Relaxed structures from a DFT study of an N vacancy near the interface of Si3N4 on the polar faces of GaN

They can include metastable forms and reference structures, such as a clean host or a free molecule. Learned potentials proposed many of the starting structures, and made any amorphous part.

A reaction's end (Ga75H23N145Si50, charge +1), relaxed in HSE06:
293
Lattice="11.4786 0 0 -0.4415 11.4701 0 -0.2932 -0.2245 23.9293" pbc="T T T"
H 7.252 10.262 0.034
N 10.156 1.22 0.444
N 0.017 6.623 0.54
N 9.178 4.396 0.678
N 6.136 4.958 0.736
N 6.997 1.948 0.812
N 3.835 2.703 0.826
N 0.749 3.553 0.827
N 3.021 5.758 0.847
N 2.163 8.85 0.843
N 10.536 9.626 0.797
N 4.301 11.076 0.777
N 1.68 0.42 0.864
N 8.296 7.353 0.937
N 5.258 8.063 0.899
N 7.414 10.382 1.022
Ga 8.741 2.491 1.24
Ga 4.735 6.216 1.328
Ga 9.229 10.965 1.314
Ga 6.528 0.257 1.438
Ga 3.372 0.894 1.44
Ga 0.396 1.671 1.35
Ga 5.688 3.154 1.384
Ga 2.566 4.063 1.441
Ga 10.945 4.867 1.404
Ga 7.841 5.551 1.442
Ga 1.767 7.021 1.351
Ga 10.128 7.831 1.351
Ga 0.836 10.173 1.397
Ga 3.912 9.331 1.485
Ga 6.992 8.601 1.571
N 0.35 1.729 3.332
N 8.797 2.503 3.267
N 10.963 4.831 3.331
N 4.791 6.223 3.288
N 1.687 7.085 3.35
N 10.089 7.844 3.324
N 9.216 10.927 3.301
N 6.535 0.182 3.399
N 3.475 0.93 3.397
N 5.65 3.231 3.351
N 2.554 3.972 3.386
N 7.869 5.547 3.372
N 3.924 9.337 3.435
N 0.82 10.11 3.377
N 6.964 8.594 3.504
Ga 7.017 1.986 3.942
Ga 2.998 5.771 3.937
Ga 5.193 7.971 3.903
Ga 1.681 0.447 3.979
Ga 10.089 1.234 3.986
Ga 3.896 2.721 4.009
Ga 0.788 3.498 3.985
Ga 9.209 4.266 3.974
Ga 6.103 4.991 3.98
Ga -0.061 6.597 4.011
Ga 8.339 7.326 4.023
Ga 2.126 8.85 4.025
Ga 10.53 9.643 3.978
Ga 7.455 10.429 4.008
Ga 4.351 11.158 4.051
H 4.994 7.43 5.508
N 7.022 1.997 5.92
N 0.79 3.512 5.944
N 9.209 4.303 5.929
N 6.127 4.995 5.931
N 2.967 5.77 5.915
N 10.545 9.653 5.943
N 1.69 0.463 5.96
N 10.105 1.253 5.951
N 3.896 2.766 5.965
N -0.071 6.602 5.962
N 8.292 7.381 5.973
N 2.199 8.879 5.982
N 7.51 10.488 5.957
N 4.346 11.243 5.993
H 5.454 8.938 6.461
Ga 6.579 0.241 6.608
Ga 3.43 1.014 6.626
Ga 0.381 1.742 6.625
Ga 8.77 2.514 6.583
Ga 5.678 3.217 6.586
Ga 2.542 4.004 6.596
Ga 10.976 4.801 6.59
Ga 7.873 5.565 6.569
Ga 4.724 6.119 6.559
Ga 1.715 7.091 6.597
Ga 10.105 7.89 6.612
Ga 0.821 10.161 6.628
Ga 9.265 10.957 6.621
Ga 7.133 8.766 6.672
Ga 3.853 9.55 6.702
N 8.764 2.511 8.535
N 5.668 3.253 8.535
N 10.995 4.803 8.54
N 7.882 5.58 8.5
N 4.796 6.326 8.474
N 1.721 7.103 8.532
N 6.556 0.209 8.567
N 3.45 0.984 8.579
N 0.396 1.742 8.596
N 2.581 4.034 8.551
N 10.114 7.916 8.555
N 7.029 8.651 8.572
N 3.886 9.387 8.594
N 0.823 10.157 8.593
N 9.227 10.927 8.578
Ga 9.21 4.311 9.132
Ga -0.05 6.608 9.145
Ga 8.355 7.354 9.149
Ga 5.246 8.107 9.139
Ga 10.095 1.247 9.205
Ga 7 2 9.196
Ga 3.899 2.768 9.224
Ga 0.836 3.528 9.247
Ga 6.134 5.032 9.15
Ga 3.013 5.817 9.194
Ga 2.123 8.868 9.248
Ga 7.462 10.437 9.23
Ga 4.329 11.181 9.213
Ga 1.71 0.455 9.29
Ga 10.552 9.693 9.301
N 10.067 1.253 11.14
N 9.202 4.349 11.052
N 6.141 4.997 11.095
N 3.015 5.814 11.133
N -0.054 6.642 11.06
N 8.352 7.382 11.052
N 5.25 8.052 11.068
N 4.286 11.105 11.133
N 6.996 1.976 11.156
N 3.9 2.766 11.172
N 0.834 3.54 11.236
N 2.149 8.839 11.19
N 7.436 10.409 11.182
N 1.72 0.432 11.26
N 10.558 9.751 11.326
Ga 6.482 0.175 11.738
Ga 8.779 2.574 11.705
Ga 10.963 4.876 11.66
Ga 7.874 5.627 11.725
Ga 4.802 6.259 11.714
Ga 10.099 7.904 11.747
Ga 7.003 8.593 11.713
Ga 5.668 3.228 11.781
Ga 1.678 7.057 11.825
Ga 3.937 9.287 11.76
Ga 3.486 0.974 11.876
Ga 0.359 1.722 11.85
Ga 2.61 4.063 11.926
Ga 9.136 11.014 11.892
Ga 0.934 10.113 12.024
H 0.222 1.521 13.39
H 3.709 1.117 13.453
N 6.113 0.023 13.564
N 8.951 2.952 13.553
N 10.8 5.198 13.589
N 8.087 5.77 13.635
N 5.021 6.093 13.603
N 9.997 7.813 13.637
N 6.984 8.271 13.595
N 1.4 7.129 13.741
N 4.062 8.675 13.741
N 2.955 4.28 13.799
N 9.034 0 13.945
N 5.585 3.132 13.874
H -0.013 4.533 14.012
N 1.568 9.813 13.961
H 6.553 3.389 14.092
Si 9.16 4.572 14.085
H 4.268 9.605 14.133
Si 8.401 7.411 14.156
Si 5.497 7.602 14.199
Si -0.217 6.832 14.272
Si 4.557 4.643 14.365
H 0.462 2.651 14.465
Si 2.384 8.335 14.485
H 9.329 10.978 14.5
Si 5.622 1.345 14.604
Si 6.968 11.184 14.633
Si 8.85 1.721 14.721
N 0.562 3.4 15.153
N 7.274 1.378 15.3
Si 2.182 3.91 15.272
Si 0.9 10.593 15.259
N 1.528 0.799 15.51
N 9.214 4.32 15.747
N 10.677 10.644 15.678
N 3.374 2.739 15.843
N 4.666 0.466 15.907
N 10.116 1.835 15.909
N 5.694 7.643 15.907
N 8.468 7.851 15.859
N 6.591 10.17 15.928
N -0.389 6.78 16.016
N 4.704 4.828 16.093
Si 10.626 3.458 16.173
N 2.807 8.037 16.17
Si -0.09 0.799 16.287
Si 3.028 1.177 16.279
H 9.048 5.1 16.367
N 1.951 5.252 16.403
Si 7.038 8.583 16.441
Si 9.805 7.575 16.9
Si 4.378 7.923 16.903
N 1.289 10.019 16.894
Si 5.274 10.86 16.921
Si 4.534 3.336 16.987
H 6.418 2.049 17.074
Si 3.443 5.389 17.207
Si 0.494 5.745 17.157
Si -0.363 10.19 17.299
N 4.246 9.572 17.522
N 11.075 4.208 17.614
Si 2.512 9.158 17.599
N 5.685 2.347 17.722
H 6.809 6.046 17.841
N 2.589 1.352 17.922
N 10.302 8.906 17.937
N -0.14 0.305 18.005
N 9.401 6.424 18.09
N 4.062 6.694 18.102
N 6.844 0.111 18.175
N 3.498 3.997 18.205
N 7.082 8.761 18.153
H 2.042 0.611 18.331
N 0.602 6.741 18.589
H 8.741 2.136 18.68
Si 7.929 5.984 18.794
Si 2.674 2.721 18.938
Si 7.367 10.353 18.88
Si 10.064 3.883 19.048
N 9.654 2.201 19.118
Si 5.899 1.265 19.151
N 8.356 4.417 19.33
N 2.112 8.838 19.332
Si 10.365 0.676 19.417
Si 10.566 6.506 19.376
N 8.977 10.665 19.497
Si 10.107 9.289 19.637
Si 6.502 8.114 19.716
Si 4.275 6.268 19.822
Si 1.603 7.257 19.935
N 4.979 -0.084 19.955
N 1.304 3.022 19.968
N 3.819 2.276 20.115
N 10.93 4.971 20.076
N 5.428 4.892 20.177
N 7.496 6.848 20.247
N 2.564 5.853 20.27
N 9.892 7.767 20.319
N 4.896 7.915 20.27
N 6.64 9.742 20.318
N 6.399 2.466 20.36
Si 7.112 4.032 20.424
N 2.14 0.308 20.501
Si 1.126 4.65 20.609
N -0.026 9.879 20.586
Si 1.717 10.053 20.572
Si 4.897 3.35 20.747
Si 3.773 0.717 20.795
Si 4.782 9.725 20.799
Si 1.132 1.59 21.047
N 10.991 0.924 21.135
H -0.383 10.691 21.102
N 0.693 7.353 21.549
Si 8.686 7.361 21.467
H 0.147 8.213 21.498
N 3.138 9.873 21.669
Si 7.26 10.077 21.915
N 8.369 0.262 22.154
N 7.367 4.285 22.161
N 0.767 4.818 22.319
N 8.191 8.724 22.333
N 4.517 3.617 22.405
N 9.54 6.015 22.361
N 5.529 10.13 22.405
H 7.565 0.81 22.476
N 4.071 0.923 22.473
Si 9.805 1.243 22.494
N 1.672 2.289 22.535
N 10.117 3.017 22.521
H 5.49 6.104 22.557
Si -0.174 6.223 22.634
Si 8.969 4.383 22.827
Si 5.793 4.701 22.912
Si 4.05 10.812 22.948
Si 3.424 2.392 23.032
Si 0.372 3.339 23.032
H 10.179 9.384 23.707
H 5.023 7.93 23.813
H 1.927 8.636 23.752
H 7.952 7.307 23.858
